Relaxed structures from a DFT study of these cases:
- a Si dangling bond (backed by three O) with added F near the interface of SiO2 on Si0.75Ge0.25(110) strained to Si
- a Si dangling bond (backed by three O) near the interface of SiO2 on Si0.75Ge0.25(110) strained to Si

They can include metastable forms and reference structures, such as a clean host or a free molecule. Learned potentials proposed many of the starting structures, and made any amorphous part.

A periodic cell (FGe24H6O73Si128, charge -1), relaxed in r2SCAN:
232
Lattice="10.8886 0 0 0 11.5491 0 -0.1192 0.8476 31.2664" pbc="T T T"
Si 1.504 4.112 0.538
Si 1.513 0.344 0.613
Si 7.933 2.169 0.637
Si 7.964 6.095 0.617
Si 1.469 7.92 0.613
Si 2.858 6.049 0.675
Si 2.734 9.898 0.692
Si 2.907 2.228 0.778
Si 6.688 4.147 0.831
Si 6.696 8.045 0.822
Si 8.064 9.943 0.785
Si 6.627 0.227 0.851
Si 0.016 4.132 2.45
Si 0.007 0.31 2.493
Si 9.497 2.21 2.455
Si 9.494 6.039 2.453
Ge 0.02 7.964 2.543
Si 9.535 9.933 2.603
Si 4.022 6.061 2.711
Si 3.988 9.916 2.687
Si 5.346 0.26 2.783
Si 4.051 2.199 2.791
Ge 5.406 4.141 2.805
Ge 5.394 8.005 2.784
Si 1.236 0.278 4.533
Si 8.161 2.203 4.462
Si 1.281 4.169 4.484
Si 8.204 6.056 4.486
Si 6.785 0.297 4.614
Ge 2.611 2.209 4.642
Si 2.664 6.056 4.601
Si 1.294 7.953 4.594
Ge 2.643 9.909 4.628
Ge 8.187 9.912 4.591
Si 6.858 4.141 4.654
Si 6.824 7.956 4.661
Si 10.851 0.252 6.503
Ge 9.465 2.176 6.476
Ge -0.021 4.158 6.49
Si 4.079 6.05 6.501
Si 9.496 6.096 6.46
Si -0.025 7.987 6.541
Si 5.457 0.264 6.556
Ge 4.074 2.215 6.588
Si 5.47 4.152 6.551
Si 5.434 7.978 6.562
Si 4.079 9.905 6.556
Si 9.51 9.896 6.573
Ge 8.124 6.067 8.419
Ge 1.344 0.272 8.467
Si 6.789 0.27 8.486
Si 2.702 2.225 8.531
Si 8.125 2.194 8.464
Si 1.333 4.112 8.477
Si 6.772 4.107 8.491
Ge 2.718 6.055 8.472
Si 1.336 8 8.472
Si 6.747 8.01 8.519
Si 2.738 9.878 8.497
Si 8.146 9.903 8.493
Si 9.488 2.19 10.39
Si -0.011 4.089 10.408
Si 4.076 6.088 10.43
Ge 9.541 6.065 10.398
Si 0.018 8.021 10.43
Si 9.512 9.902 10.412
Si -0.034 11.822 10.435
Ge 5.406 11.817 10.444
Si 4.011 2.204 10.467
Ge 5.418 4.128 10.461
Si 5.431 7.989 10.476
Si 4.035 9.865 10.467
Si 8.134 2.193 12.321
Si 2.681 2.188 12.398
Si 1.319 4.103 12.352
Si 6.782 4.095 12.418
Ge 2.679 6.065 12.355
Ge 8.137 6.054 12.388
Si 1.308 8.02 12.409
Si 6.745 7.993 12.435
Si 2.709 9.9 12.418
Ge 8.165 9.899 12.388
Si 1.344 11.806 12.359
Si 6.776 11.834 12.401
Si 4.058 2.171 14.31
Ge 9.522 2.217 14.252
Si 5.429 4.072 14.343
Si 0.012 4.151 14.3
Ge 4.1 6.065 14.337
Si 9.531 6.062 14.314
Si 5.42 11.824 14.324
Si -0.023 7.978 14.362
Si 5.429 8.032 14.396
Si 4.031 9.918 14.392
Si 9.489 9.863 14.379
Ge 0.019 11.78 14.35
Si 1.458 4.096 16.162
Ge 8.083 6.052 16.208
Si 2.781 2.165 16.271
Ge 8.207 2.191 16.271
Si 6.743 4.089 16.284
Si 2.731 6.031 16.273
Si 8.083 9.905 16.267
Si 1.353 11.844 16.341
Si 6.761 11.825 16.253
Ge 1.304 7.969 16.379
Si 6.693 8.016 16.392
Si 2.713 9.918 16.384
Si 0.193 4.189 18.084
Si 9.521 5.936 18.069
Si 4.119 2.175 18.225
Si 9.67 2.317 18.184
Si 4.036 5.987 18.217
Si 9.409 9.959 18.184
Si 5.462 11.794 18.213
Si 5.449 4.106 18.265
Si 10.669 7.967 18.277
Si -0.033 11.8 18.271
Si 5.294 7.941 18.376
Si 4.011 9.973 18.387
H 3.191 2.155 19.395
O 8.61 2.742 19.37
O 8.595 5.495 19.362
O 1.053 4.331 19.497
O 6.453 11.734 19.523
O 6.39 4.104 19.625
O 3.09 5.996 19.559
O 8.519 10.091 19.566
O 0.866 11.572 19.624
O 6.114 7.668 19.792
O 3.144 10.289 19.758
Si 7.974 4.117 19.961
Si 1.916 5.333 20.449
Si 7.421 10.854 20.477
Si 0.289 7.926 20.568
Si 1.792 10.656 20.601
O 1.006 6.536 21.023
O 1.112 9.249 20.995
H 9.851 7.977 21.206
Si 6.104 8.178 21.333
O 6.619 9.715 21.292
O 8.338 4.099 21.503
O 8.084 11.882 21.519
O 2.53 4.506 21.672
O 1.99 11.492 21.943
O 4.614 8.186 21.972
O 7.006 7.202 22.272
O 3.125 2.106 22.611
O 4.979 3.993 22.577
Si 3.385 3.69 22.754
Si 7.716 0.842 23.017
O 6.578 1.987 22.988
Si 8.783 4.589 22.967
O 9.198 6.161 23.005
Si 2.123 0.967 23.198
O 10.052 3.755 23.479
Si 8.114 7.276 23.481
Si 6.109 3.402 23.598
Si 4.431 8.351 23.588
O 8.418 8.864 23.647
O 9.036 1.389 23.708
O 0.744 1.69 23.651
O 7.416 4.334 23.82
O 7.088 11.175 23.834
O 3.21 9.288 23.965
Si 10.255 2.299 24.2
O 4.149 6.869 24.209
O 5.831 8.938 24.166
O 2.967 4.083 24.277
Si 7.242 9.699 24.424
O 2.738 11.755 24.471
O 0.784 9.922 24.846
O 5.37 3.277 25.044
O 7.816 6.838 25.033
Si 2.304 10.232 24.966
H 10.757 10.608 25.387
Si 3.934 3.829 25.563
Si 3.648 6.722 25.747
O 10.161 2.583 25.796
F 9.997 11.225 25.843
O 2.046 6.943 25.857
O 7.481 9.81 26.011
O 10.287 7.132 26.108
O 9.026 4.886 26.343
O 4.066 5.258 26.315
Si 8.808 6.486 26.271
H 6.658 12.212 26.426
O 3.292 2.723 26.532
O 2.892 10.033 26.497
O 4.419 7.87 26.575
Si 0.813 7.089 26.883
Si 9.47 3.458 26.954
Si 6.755 10.872 27.001
Si 4.063 9.286 27.287
O 5.298 10.297 27.337
O 8.145 2.8 27.636
O 8.133 7.055 27.627
O 1.375 1.373 27.788
O 1.014 8.361 27.847
Si 2.654 2.334 27.946
O 0.879 5.837 27.906
O 10.476 3.642 28.218
O 7.495 10.944 28.441
O 9.865 12.121 28.628
O 2.184 3.691 28.712
O 9.694 9.481 28.707
Si 0.798 4.526 28.808
O 3.805 8.835 28.843
O 3.729 1.533 28.863
Si 7.475 3.364 28.993
O 7.407 4.964 28.952
Si 7.435 6.565 28.984
Si 0.373 9.236 29.012
Si 0.55 12.177 28.95
O 5.946 2.863 29.094
O 5.923 7.14 29.094
O 1.125 10.669 29.122
Si 8.948 10.868 29.076
Si 4.751 7.98 29.835
Si 4.804 2.096 29.921
O 8.32 2.918 30.321
O 8.323 7.008 30.287
O 0.713 1.382 30.389
O 0.552 4.897 30.374
O 0.506 8.549 30.482
O 3.801 6.96 30.674
O 8.855 10.914 30.698
O 5.504 0.928 30.797
H 3.571 10.765 30.829
O 4.015 3.089 30.933
O 5.491 9.006 30.852
H 5.588 5.036 30.989

A periodic cell (FGe24H6O73Si128, net moment 1 μB), relaxed in r2SCAN:
232
Lattice="10.8886 0 0 0 11.5491 0 -0.1192 0.8476 31.2664" pbc="T T T"
Si 1.469 0.306 0.36
Si 1.505 4.082 0.528
Si 7.94 2.15 0.634
Si 7.961 6.068 0.635
Si 1.465 7.879 0.62
Si 2.71 9.869 0.627
Si 2.884 2.167 0.72
Si 2.869 6.015 0.675
Si 6.678 4.125 0.831
Si 6.624 0.21 0.862
Si 6.674 8.009 0.873
Si 8.035 9.898 0.874
Si 0.034 0.28 2.385
Si 9.503 2.18 2.444
Si 0.021 4.102 2.444
Si 9.493 6.016 2.46
Ge 0.014 7.941 2.547
Si 3.944 9.902 2.649
Si 9.54 9.929 2.641
Si 4.011 6.024 2.717
Si 5.325 0.228 2.78
Si 4.004 2.16 2.761
Ge 5.389 4.087 2.796
Ge 5.354 7.975 2.809
Si 8.161 2.171 4.445
Si 1.214 0.26 4.472
Si 1.269 4.146 4.482
Si 8.19 6.027 4.478
Si 6.768 0.28 4.609
Ge 2.6 2.174 4.636
Si 6.844 4.113 4.646
Si 2.655 6.025 4.603
Si 1.286 7.936 4.592
Ge 2.636 9.889 4.616
Ge 8.183 9.891 4.611
Si 6.81 7.942 4.666
Si 10.851 0.226 6.47
Ge 9.455 2.157 6.467
Si 5.465 4.127 6.546
Ge 10.859 4.131 6.488
Si 4.072 6.034 6.501
Si 9.483 6.08 6.454
Si 10.858 7.963 6.54
Si 4.068 9.893 6.549
Si 5.452 0.244 6.557
Ge 4.063 2.198 6.581
Si 5.428 7.959 6.569
Si 9.503 9.882 6.585
Ge 1.333 0.263 8.447
Ge 8.122 6.049 8.418
Si 6.783 0.259 8.488
Si 2.698 2.208 8.526
Si 8.126 2.175 8.463
Si 1.325 4.101 8.476
Si 6.769 4.093 8.486
Ge 2.715 6.038 8.472
Si 1.329 7.989 8.473
Si 6.742 8.001 8.524
Si 2.733 9.864 8.493
Si 8.145 9.887 8.505
Si 9.486 2.182 10.391
Si -0.012 4.077 10.412
Si 4.073 6.08 10.432
Ge 9.539 6.058 10.398
Si 0.018 8.009 10.434
Si 9.511 9.896 10.42
Si -0.032 11.811 10.429
Ge 5.406 11.806 10.447
Si 4.007 2.198 10.465
Ge 5.419 4.114 10.458
Si 5.429 7.979 10.48
Si 4.029 9.86 10.466
Si 8.137 2.187 12.324
Si 2.683 2.183 12.4
Si 1.32 4.1 12.357
Si 6.782 4.093 12.418
Ge 8.138 6.049 12.387
Ge 2.683 6.058 12.36
Si 1.31 8.017 12.412
Si 6.744 7.992 12.439
Si 2.711 9.895 12.422
Ge 8.166 9.895 12.395
Si 1.345 11.804 12.356
Si 6.775 11.833 12.405
Si 4.061 2.173 14.312
Ge 9.524 2.219 14.258
Si 5.433 4.071 14.344
Si 0.016 4.151 14.307
Ge 4.105 6.066 14.342
Si 9.534 6.065 14.312
Si 5.424 11.825 14.33
Si -0.019 7.979 14.364
Si 5.433 8.032 14.403
Si 4.035 9.92 14.396
Si 9.492 9.866 14.383
Ge 0.023 11.781 14.352
Si 1.463 4.103 16.171
Ge 8.091 6.056 16.204
Si 2.786 2.171 16.274
Ge 8.213 2.198 16.28
Si 6.748 4.096 16.284
Si 2.738 6.037 16.279
Si 8.089 9.911 16.27
Si 6.766 11.832 16.259
Si 1.36 11.852 16.342
Ge 1.313 7.976 16.379
Si 6.701 8.022 16.397
Si 2.721 9.926 16.389
Si 0.205 4.202 18.099
Si 9.532 5.95 18.064
Si 4.123 2.183 18.228
Si 9.677 2.334 18.195
Si 4.043 6 18.224
Si 9.422 9.973 18.182
Si 5.471 11.805 18.222
Si 5.451 4.115 18.263
Si 10.68 7.981 18.274
Si -0.025 11.817 18.274
Si 5.305 7.952 18.384
Si 4.02 9.983 18.395
O 8.588 5.518 19.346
H 3.194 2.164 19.397
O 8.622 2.763 19.385
O 1.064 4.347 19.513
O 6.467 11.755 19.53
O 6.391 4.114 19.623
O 3.102 6.01 19.57
O 8.536 10.107 19.565
O 0.875 11.593 19.63
O 6.128 7.687 19.801
O 3.148 10.296 19.765
Si 7.975 4.143 19.954
Si 1.928 5.354 20.461
Si 7.444 10.876 20.476
Si 0.294 7.944 20.564
Si 1.797 10.671 20.601
O 1.015 6.56 21.028
O 1.106 9.272 21.008
H 9.854 7.992 21.196
Si 6.131 8.206 21.337
O 6.649 9.74 21.301
O 8.333 4.157 21.497
O 8.118 11.902 21.518
O 2.543 4.544 21.698
O 4.645 8.23 21.988
O 1.997 11.503 21.954
O 7.023 7.236 22.293
O 3.148 2.135 22.583
O 5.005 4.016 22.578
Si 3.412 3.719 22.763
Si 7.75 0.86 23.014
O 6.667 2.05 22.983
Si 8.786 4.64 22.956
O 9.228 6.204 23.015
Si 2.144 1.011 23.174
O 10.033 3.758 23.451
Si 8.137 7.314 23.495
Si 6.144 3.445 23.599
Si 4.458 8.375 23.598
O 9.099 1.309 23.748
O 0.77 1.725 23.651
O 8.425 8.91 23.654
O 7.427 4.408 23.822
O 7.066 11.211 23.819
O 3.219 9.321 23.948
Si 10.267 2.325 24.18
O 4.147 6.899 24.205
O 5.834 8.974 24.226
O 3.006 4.074 24.297
Si 7.247 9.745 24.432
O 2.76 11.804 24.462
O 0.843 9.961 24.817
O 5.417 3.29 25.043
O 7.845 6.882 25.047
Si 2.411 10.29 24.97
Si 3.986 3.839 25.583
H 0.33 10.294 25.573
Si 3.658 6.729 25.746
O 10.148 2.563 25.782
O 2.055 6.935 25.861
O 7.602 9.918 25.998
O 10.31 7.143 26.121
O 9.054 4.893 26.319
O 4.119 5.283 26.306
Si 8.83 6.494 26.281
O 2.905 10.055 26.501
O 3.384 2.758 26.587
O 4.417 7.887 26.568
H 6.792 12.262 26.601
Si 9.484 3.466 26.948
Si 0.834 7.065 26.909
Si 6.816 10.876 27.065
F 0.192 11.102 27.114
O 5.324 10.319 27.214
Si 4.097 9.304 27.281
O 8.157 2.816 27.626
O 8.15 7.049 27.638
O 1.425 1.433 27.696
O 0.896 5.815 27.918
O 1.036 8.346 27.853
Si 2.686 2.349 27.976
O 10.498 3.634 28.196
O 7.469 10.772 28.539
Si 0.504 11.971 28.586
O 2.223 3.708 28.746
Si 0.813 4.498 28.82
O 3.868 8.885 28.84
O 9.705 9.422 28.798
O 9.752 12.11 28.78
O 3.75 1.516 28.879
Si 7.493 3.36 28.994
O 7.411 4.96 28.953
Si 7.438 6.56 28.99
O 5.973 2.839 29.1
O 5.923 7.134 29.083
Si 0.397 9.185 29.059
Si 8.933 10.794 29.189
O 1.157 10.595 29.266
Si 4.767 7.982 29.837
Si 4.828 2.074 29.926
O 0.785 1.326 30.131
O 8.337 2.928 30.327
O 8.305 7.006 30.306
O 0.532 4.877 30.379
O 0.534 8.413 30.493
O 3.785 6.975 30.655
O 5.525 0.898 30.797
H 3.609 10.681 30.823
O 8.836 10.792 30.804
O 4.055 3.074 30.948
O 5.511 8.978 30.874
H 5.589 5.026 30.98

A periodic cell (FGe24H6O73Si128, net moment 1 μB), relaxed in r2SCAN:
232
Lattice="10.8886 0 0 0 11.5491 0 -0.1192 0.8476 31.2664" pbc="T T T"
Si 1.358 0.38 0.51
Si 1.473 4.122 0.522
Si 7.907 2.173 0.627
Si 7.941 6.092 0.612
Si 2.839 6.077 0.655
Si 1.46 7.982 0.659
Si 2.705 9.966 0.701
Si 2.863 2.209 0.758
Si 6.656 4.153 0.839
Si 6.694 8.068 0.819
Si 8.057 9.972 0.802
Si 6.598 0.238 0.87
Si 9.478 2.215 2.448
Si 0 4.137 2.444
Si 0.007 0.318 2.513
Si 9.475 6.05 2.45
Ge -0.003 7.977 2.567
Si 9.521 9.96 2.62
Si 4.002 6.08 2.695
Si 3.962 9.946 2.683
Si 5.323 0.28 2.8
Si 4.003 2.213 2.78
Ge 5.38 4.143 2.811
Ge 5.38 8.019 2.778
Si 8.147 2.216 4.454
Si 1.263 4.183 4.48
Si 8.184 6.064 4.482
Si 1.212 0.291 4.55
Si 6.768 0.317 4.622
Ge 2.591 2.215 4.649
Si 2.651 6.067 4.595
Si 1.278 7.968 4.607
Ge 2.631 9.92 4.636
Ge 8.166 9.921 4.597
Si 6.835 4.155 4.66
Si 6.799 7.972 4.666
Si 10.837 0.259 6.518
Ge 9.449 2.192 6.474
Ge 10.854 4.168 6.489
Si 4.061 6.062 6.501
Si 9.477 6.11 6.46
Si 5.444 0.274 6.565
Ge 4.058 2.228 6.589
Si 5.454 4.161 6.559
Si 5.419 7.985 6.571
Si 10.848 7.996 6.551
Si 4.065 9.917 6.563
Si 9.492 9.91 6.579
Ge 8.114 6.073 8.424
Ge 1.328 0.285 8.479
Si 6.777 0.282 8.493
Si 2.69 2.233 8.534
Si 8.116 2.203 8.468
Si 1.319 4.124 8.479
Si 6.761 4.118 8.495
Ge 2.704 6.063 8.475
Si 1.322 8.012 8.48
Si 6.736 8.02 8.524
Si 2.725 9.888 8.504
Si 8.134 9.91 8.501
Si 9.479 2.2 10.396
Si -0.019 4.095 10.414
Si 4.065 6.097 10.435
Ge 9.533 6.074 10.402
Si 0.01 8.028 10.44
Si 9.503 9.911 10.419
Si 10.846 11.829 10.447
Si 4.001 2.215 10.47
Ge 5.41 4.134 10.466
Si 5.421 7.996 10.479
Si 4.024 9.876 10.473
Ge 5.398 11.825 10.451
Si 8.129 2.2 12.328
Si 2.675 2.194 12.404
Si 1.313 4.11 12.358
Si 6.776 4.104 12.422
Ge 2.673 6.07 12.364
Ge 8.132 6.059 12.391
Si 1.303 8.027 12.416
Si 6.738 8 12.435
Si 2.703 9.906 12.427
Ge 8.157 9.905 12.394
Si 1.338 11.814 12.366
Si 6.77 11.843 12.407
Si 4.055 2.177 14.313
Ge 9.52 2.222 14.258
Si 5.425 4.077 14.345
Si 0.01 4.156 14.309
Ge 4.095 6.069 14.348
Si 9.528 6.068 14.316
Si 5.417 11.829 14.331
Si -0.026 7.983 14.368
Si 5.423 8.034 14.393
Si 4.029 9.923 14.399
Si 9.484 9.869 14.383
Ge 0.016 11.784 14.356
Si 1.457 4.101 16.172
Ge 8.084 6.052 16.209
Si 2.781 2.17 16.273
Ge 8.207 2.195 16.279
Si 6.743 4.091 16.282
Si 2.731 6.036 16.291
Si 8.078 9.906 16.27
Si 1.359 11.849 16.34
Si 6.76 11.83 16.259
Ge 1.306 7.973 16.382
Si 6.691 8.015 16.382
Si 2.717 9.921 16.393
Si 0.199 4.19 18.099
Si 9.524 5.935 18.07
Si 4.117 2.176 18.226
Si 9.672 2.321 18.191
Si 4.038 5.982 18.236
Si 9.417 9.963 18.177
Si 5.465 11.799 18.22
Si 5.449 4.103 18.258
Si 10.668 7.968 18.274
Si -0.029 11.806 18.261
Si 5.306 7.937 18.367
Si 4.02 9.971 18.398
H 3.192 2.161 19.399
O 8.621 2.742 19.389
O 8.595 5.496 19.363
O 1.057 4.327 19.516
O 6.46 11.749 19.531
O 6.388 4.098 19.621
O 3.121 5.959 19.601
O 8.543 10.112 19.57
O 0.87 11.572 19.617
O 6.185 7.667 19.753
O 3.151 10.283 19.774
Si 7.97 4.12 19.955
Si 1.922 5.322 20.473
Si 7.436 10.866 20.47
Si 0.29 7.92 20.56
Si 1.786 10.649 20.589
O 1.018 6.54 21.027
O 1.105 9.248 20.997
H 9.855 7.966 21.206
Si 6.189 8.162 21.292
O 6.644 9.716 21.283
O 8.309 4.119 21.505
O 8.092 11.887 21.532
O 2.497 4.503 21.728
O 1.96 11.483 21.946
O 4.713 8.102 21.962
O 7.127 7.22 22.23
O 3.092 2.096 22.65
O 4.956 3.966 22.603
Si 3.362 3.682 22.8
Si 7.699 0.808 23.032
O 6.627 2.006 23.023
Si 8.752 4.593 22.967
O 9.256 6.138 23.038
Si 2.072 0.963 23.186
O 9.965 3.68 23.485
Si 8.188 7.285 23.476
Si 6.103 3.409 23.619
Si 4.53 8.275 23.566
O 0.693 1.662 23.669
O 8.495 8.881 23.666
O 9.033 1.223 23.816
O 7.379 4.386 23.819
O 7.006 11.128 23.789
O 3.382 9.332 23.881
Si 10.197 2.257 24.218
O 4.126 6.838 24.205
O 5.922 8.813 24.204
O 2.971 4.045 24.339
Si 7.271 9.679 24.417
O 0.931 9.598 24.497
O 2.623 11.718 24.482
Si 2.401 10.152 24.865
O 7.847 6.854 25.022
H 0.198 9.89 25.043
O 5.387 3.257 25.07
Si 3.96 3.806 25.618
O 10.088 2.5 25.824
Si 3.65 6.691 25.754
O 2.051 6.918 25.879
O 7.593 9.9 25.985
O 10.297 7.086 26.103
O 9.017 4.849 26.314
O 4.101 5.253 26.336
Si 8.808 6.451 26.266
O 2.801 9.928 26.432
F 0.103 11.103 26.506
H 6.755 12.259 26.509
O 3.369 2.728 26.635
O 4.423 7.856 26.556
Si 0.808 6.965 26.907
Si 9.406 3.424 26.97
Si 6.758 10.881 26.994
O 5.249 10.342 27.081
Si 4.057 9.284 27.223
O 1.363 1.393 27.572
O 8.05 2.8 27.612
O 8.132 7.019 27.62
O 0.883 5.662 27.835
O 0.947 8.196 27.929
Si 2.625 2.275 27.987
Si 0.375 11.763 27.952
O 10.387 3.582 28.243
O 9.739 12.038 28.427
O 7.394 10.798 28.483
O 2.118 3.585 28.787
Si 0.737 4.418 28.836
O 3.856 8.93 28.799
O 9.633 9.432 28.758
O 3.658 1.431 28.908
O 7.287 4.957 28.915
O 1.071 10.609 28.853
Si 7.375 3.356 28.973
Si 7.397 6.553 28.971
Si 0.325 9.178 29.023
O 5.859 2.816 29.058
O 5.908 7.189 29.071
Si 8.878 10.835 29.095
Si 4.747 8.037 29.818
Si 4.749 2.043 29.928
O 8.231 2.932 30.296
O 8.293 6.968 30.278
O 0.529 1.393 30.391
O 0.502 4.91 30.368
O 0.493 8.632 30.53
O 3.75 7.039 30.628
O 8.813 10.991 30.695
O 5.491 0.907 30.809
H 3.524 10.794 30.822
O 3.987 3.061 30.933
O 5.487 9.039 30.851
H 5.551 5.045 30.998

A periodic cell (FGe24H6O73Si128, net moment 1 μB), relaxed in r2SCAN:
232
Lattice="10.8886 0 0 0 11.5491 0 -0.1192 0.8476 31.2664" pbc="T T T"
Si 1.5 4.146 0.54
Si 1.478 0.364 0.608
Si 7.914 2.196 0.631
Si 7.949 6.121 0.616
Si 1.453 7.941 0.631
Si 2.855 6.082 0.675
Si 2.714 9.921 0.692
Si 6.611 0.252 0.842
Si 2.884 2.245 0.769
Si 6.667 4.176 0.827
Si 6.684 8.075 0.837
Si 8.054 9.968 0.786
Si 0.009 4.152 2.449
Si -0.006 0.332 2.5
Si 9.481 2.236 2.45
Si 9.478 6.059 2.454
Ge 0.001 7.983 2.552
Si 9.521 9.959 2.604
Si 4.02 6.082 2.709
Si 3.97 9.937 2.685
Si 5.334 0.274 2.779
Si 4.03 2.215 2.785
Ge 5.397 4.15 2.806
Ge 5.384 8.024 2.797
Si 1.224 0.297 4.535
Si 8.152 2.215 4.457
Si 1.27 4.187 4.481
Si 8.193 6.065 4.485
Si 6.771 0.315 4.61
Ge 2.604 2.22 4.645
Si 2.658 6.069 4.596
Si 1.281 7.969 4.595
Ge 2.634 9.92 4.631
Ge 8.178 9.926 4.592
Si 6.844 4.156 4.659
Si 6.813 7.974 4.67
Si 10.845 0.257 6.506
Ge 9.454 2.189 6.473
Ge 10.862 4.162 6.49
Si 4.067 6.062 6.5
Si 9.485 6.107 6.46
Si 10.856 7.991 6.544
Si 5.45 0.27 6.555
Ge 4.064 2.227 6.59
Si 5.461 4.158 6.556
Si 5.427 7.984 6.57
Si 4.068 9.917 6.558
Si 9.5 9.908 6.573
Ge 8.121 6.066 8.423
Ge 1.333 0.281 8.47
Si 6.78 0.277 8.485
Si 2.698 2.226 8.534
Si 8.121 2.195 8.465
Si 1.324 4.12 8.478
Si 6.764 4.114 8.494
Ge 2.712 6.056 8.473
Si 1.325 8.007 8.476
Si 6.74 8.018 8.524
Si 2.73 9.879 8.498
Si 8.142 9.903 8.496
Si 9.481 2.192 10.393
Si -0.015 4.084 10.411
Si 4.069 6.089 10.432
Ge 9.533 6.065 10.406
Si 0.014 8.015 10.437
Si 9.505 9.904 10.417
Si -0.037 11.818 10.441
Ge 5.404 11.811 10.444
Si 4.005 2.207 10.471
Ge 5.417 4.122 10.468
Si 5.428 7.984 10.48
Si 4.025 9.867 10.468
Si 8.133 2.185 12.325
Si 2.681 2.18 12.405
Si 1.315 4.099 12.353
Si 6.776 4.092 12.43
Ge 8.135 6.043 12.398
Ge 2.68 6.054 12.359
Si 1.303 8.013 12.415
Si 6.741 7.989 12.438
Si 2.705 9.89 12.42
Ge 8.163 9.891 12.394
Si 1.339 11.805 12.363
Si 6.77 11.832 12.401
Si 4.055 2.165 14.318
Ge 9.515 2.21 14.259
Si 0.011 4.138 14.302
Si 9.524 6.05 14.328
Ge 4.099 6.054 14.342
Si 5.417 11.811 14.322
Si 5.432 4.058 14.36
Si -0.026 7.959 14.368
Si 5.43 8.016 14.398
Si 4.029 9.905 14.387
Si 9.49 9.856 14.383
Ge 0.02 11.771 14.356
Si 1.453 4.084 16.163
Ge 8.085 6.029 16.228
Si 6.759 11.813 16.244
Si 2.786 2.156 16.283
Ge 8.209 2.176 16.284
Si 6.737 4.073 16.309
Si 2.736 6.01 16.279
Si 8.085 9.89 16.266
Si 1.359 11.835 16.34
Ge 1.298 7.946 16.386
Si 6.701 7.999 16.387
Si 2.704 9.894 16.365
Si 0.192 4.177 18.09
Si 9.514 5.918 18.102
Si 4.121 2.158 18.241
Si 9.673 2.304 18.201
Si 4.044 5.963 18.226
Si 9.418 9.947 18.18
Si 5.443 11.762 18.188
Si 5.467 4.082 18.314
Si 10.668 7.951 18.286
Si -0.025 11.786 18.27
Si 5.309 7.913 18.363
Si 4.01 9.929 18.352
H 3.184 2.115 19.402
O 8.61 2.723 19.377
O 8.613 5.468 19.403
O 1.066 4.33 19.485
O 3.081 6.011 19.55
O 6.433 11.675 19.486
O 8.534 10.082 19.558
O 0.888 11.551 19.608
O 6.413 4.088 19.666
O 3.133 10.205 19.716
O 6.13 7.644 19.774
Si 8.001 4.089 20.025
Si 1.92 5.33 20.448
Si 7.417 10.835 20.457
Si 0.284 7.917 20.583
Si 1.813 10.627 20.578
O 1.01 6.531 21.025
O 1.093 9.249 21.014
H 9.843 7.956 21.211
Si 6.144 8.143 21.321
O 6.651 9.68 21.28
O 8.039 11.91 21.466
O 8.394 4.04 21.552
O 2.55 4.499 21.65
O 2.094 11.471 21.894
O 4.661 8.165 21.979
O 7.046 7.163 22.249
O 3.242 2.099 22.561
O 4.991 4.068 22.602
Si 3.41 3.696 22.738
Si 7.645 0.874 22.962
O 6.441 1.954 22.956
Si 2.138 1.028 23.09
Si 8.855 4.47 23.056
O 9.219 6.077 23.051
O 0.777 1.822 23.358
Si 8.149 7.216 23.467
O 8.904 1.527 23.623
Si 6.096 3.394 23.604
O 10.085 3.661 23.618
Si 4.489 8.339 23.59
O 8.465 8.82 23.603
O 7.428 4.269 23.848
O 7.088 11.141 23.752
O 3.303 9.344 23.945
O 4.123 6.882 24.211
O 5.887 8.894 24.201
Si 10.302 2.058 24.293
O 2.944 4.055 24.256
Si 7.299 9.684 24.364
O 2.641 11.81 24.433
O 0.873 9.801 24.778
Si 2.4 10.276 24.919
H 0.224 10.525 24.856
O 7.805 6.857 25.032
F 10.535 12.069 25.019
O 5.341 3.266 25.051
Si 3.901 3.814 25.548
Si 3.601 6.71 25.738
O 2.001 6.96 25.829
O 10.178 2.659 25.855
O 7.643 9.892 25.936
O 10.255 7.197 26.146
O 4.008 5.249 26.303
Si 8.779 6.531 26.287
O 8.997 4.948 26.414
H 6.732 12.242 26.427
O 3.252 2.723 26.534
O 2.898 10.075 26.466
O 4.356 7.851 26.592
Si 0.795 7.101 26.887
Si 6.811 10.874 26.935
Si 9.457 3.505 26.971
O 5.349 10.265 27.147
Si 4.079 9.305 27.243
O 8.118 2.84 27.643
O 8.082 7.123 27.628
O 1.351 1.374 27.811
O 0.874 5.85 27.905
O 1.04 8.374 27.854
Si 2.623 2.348 27.951
O 10.424 3.683 28.28
O 7.483 10.876 28.415
O 9.847 12.07 28.566
O 2.149 3.694 28.732
O 9.7 9.457 28.712
Si 0.771 4.548 28.819
O 3.854 8.957 28.826
O 3.707 1.551 28.869
Si 7.452 3.407 28.989
O 7.379 5.009 28.977
Si 7.41 6.61 28.985
Si 0.382 9.229 29.026
Si 0.519 12.176 28.959
O 5.923 2.903 29.101
O 5.899 7.187 29.11
O 1.111 10.674 29.146
Si 8.929 10.833 29.073
Si 4.74 8.051 29.83
Si 4.787 2.12 29.916
O 8.296 2.95 30.322
O 8.302 7.056 30.291
O 0.629 1.374 30.406
O 0.548 4.947 30.386
O 0.507 8.543 30.496
O 3.753 7.044 30.645
O 8.835 10.922 30.689
O 5.494 0.95 30.789
H 3.552 10.792 30.831
O 4.002 3.105 30.942
O 5.476 9.049 30.876
H 5.552 5.07 30.999
